Relaxed structures: Ga2AlAsS3

In Ga2AlAsS3, every Al atom was replaced by Sc, Fe or In. Each began in the structure of Ga2AlAsS3, and the atoms and the lattice relaxed within its symmetry.

Ga2AlAsS3 (Cm), relaxed in r2SCAN (our DFT code):
{"group": "Cm", "cell": {"a": 12.801, "b": 3.77, "c": 6.624, "beta": 99.33}, "sites": [["Al", "2a", 0.2756, 0.5, 0.2326], ["As", "2a", 0.0807, 0.5, 0.1835], ["Ga", "2a", 0.0056, 0.5, 0.4954], ["Ga", "2a", 0.4962, 0.5, 0.995], ["S", "2a", 0.0652, 0, 0.6864], ["S", "2a", 0.3212, 0.5, 0.9296], ["S", "2a", 0.3227, 0, 0.4362]]}

Ga2ScAsS3 (Cm), relaxed in PBEsol (our DFT code):
{"group": "Cm", "cell": {"a": 13.588, "b": 3.848, "c": 6.529, "beta": 98.4}, "sites": [["As", "2a", 0.0737, 0.5, 0.1698], ["Ga", "2a", 0.0033, 0.5, 0.4891], ["Ga", "2a", 0.493, 0.5, 0.9876], ["S", "2a", 0.0626, 0, 0.6774], ["S", "2a", 0.3279, 0.5, 0.9238], ["S", "2a", 0.3329, 0, 0.4653], ["Sc", "2a", 0.2739, 0.5, 0.2457]]}

Ga2ScAsS3 (Cm), relaxed in LDA (CP2K):
{"group": "Cm", "cell": {"a": 13.288, "b": 3.804, "c": 6.47, "beta": 99.09}, "sites": [["As", "2a", 0.0733, 0.5, 0.1715], ["Ga", "2a", 0.0054, 0.5, 0.4938], ["Ga", "2a", 0.491, 0.5, 0.9857], ["S", "2a", 0.0673, 0, 0.6837], ["S", "2a", 0.323, 0.5, 0.9137], ["S", "2a", 0.3321, 0, 0.4678], ["Sc", "2a", 0.275, 0.5, 0.2424]]}

Ga2FeAsS3 (Cm), spin-polarized, not the ground state, relaxed in PBEsol (our DFT code):
{"group": "Cm", "cell": {"a": 12.73, "b": 3.681, "c": 6.548, "beta": 98.66}, "sites": [["As", "2a", 0.0867, 0.5, 0.1838], ["Fe", "2a", 0.2763, 0.5, 0.2411], ["Ga", "2a", 0.0027, 0.5, 0.4918], ["Ga", "2a", 0.4948, 0.5, 0.9906], ["S", "2a", 0.0689, 0, 0.6857], ["S", "2a", 0.3172, 0.5, 0.9346], ["S", "2a", 0.3206, 0, 0.4311]]}

Ga2InAsS3 (Cm), relaxed in PBEsol (our DFT code):
{"group": "Cm", "cell": {"a": 13.156, "b": 3.852, "c": 6.605, "beta": 99.73}, "sites": [["As", "2a", 0.0712, 0.5, 0.1791], ["Ga", "2a", 0.005, 0.5, 0.5001], ["Ga", "2a", 0.4945, 0.5, 0.9855], ["In", "2a", 0.2734, 0.5, 0.2335], ["S", "2a", 0.0692, 0, 0.6859], ["S", "2a", 0.3246, 0.5, 0.9023], ["S", "2a", 0.3293, 0, 0.4723]]}

Ga2InAsS3 (Cm), relaxed in LDA (CP2K):
{"group": "Cm", "cell": {"a": 12.972, "b": 3.815, "c": 6.539, "beta": 100.09}, "sites": [["As", "2a", 0.0703, 0.5, 0.179], ["Ga", "2a", 0.0063, 0.5, 0.5026], ["Ga", "2a", 0.4935, 0.5, 0.9832], ["In", "2a", 0.2738, 0.5, 0.2325], ["S", "2a", 0.0728, 0, 0.689], ["S", "2a", 0.3217, 0.5, 0.8967], ["S", "2a", 0.3289, 0, 0.4757]]}

Ga2FeAsS3 (Cm), held on the lattice of Ga2AlAsS3, spin-polarized, relaxed in r2SCAN (our DFT code):
{"group": "Cm", "cell": {"a": 12.801, "b": 3.771, "c": 6.624, "beta": 99.34}, "sites": [["As", "2a", 0.0805, 0.5, 0.1819], ["Fe", "2a", 0.2755, 0.5, 0.2363], ["Ga", "2a", 0.004, 0.5, 0.4939], ["Ga", "2a", 0.4968, 0.5, 0.9908], ["S", "2a", 0.0668, 0, 0.6846], ["S", "2a", 0.3202, 0.5, 0.9319], ["S", "2a", 0.3235, 0, 0.4394]]}

Ga2FeAsS3 (Cm), held on the lattice of Ga2AlAsS3, spin-polarized, relaxed in PBEsol (our DFT code):
{"group": "Cm", "cell": {"a": 12.736, "b": 3.751, "c": 6.589, "beta": 99.43}, "sites": [["As", "2a", 0.0859, 0.5, 0.1842], ["Fe", "2a", 0.2767, 0.5, 0.2411], ["Ga", "2a", 0.0032, 0.5, 0.4918], ["Ga", "2a", 0.4962, 0.5, 0.9924], ["S", "2a", 0.0668, 0, 0.6855], ["S", "2a", 0.3177, 0.5, 0.9377], ["S", "2a", 0.3206, 0, 0.4259]]}
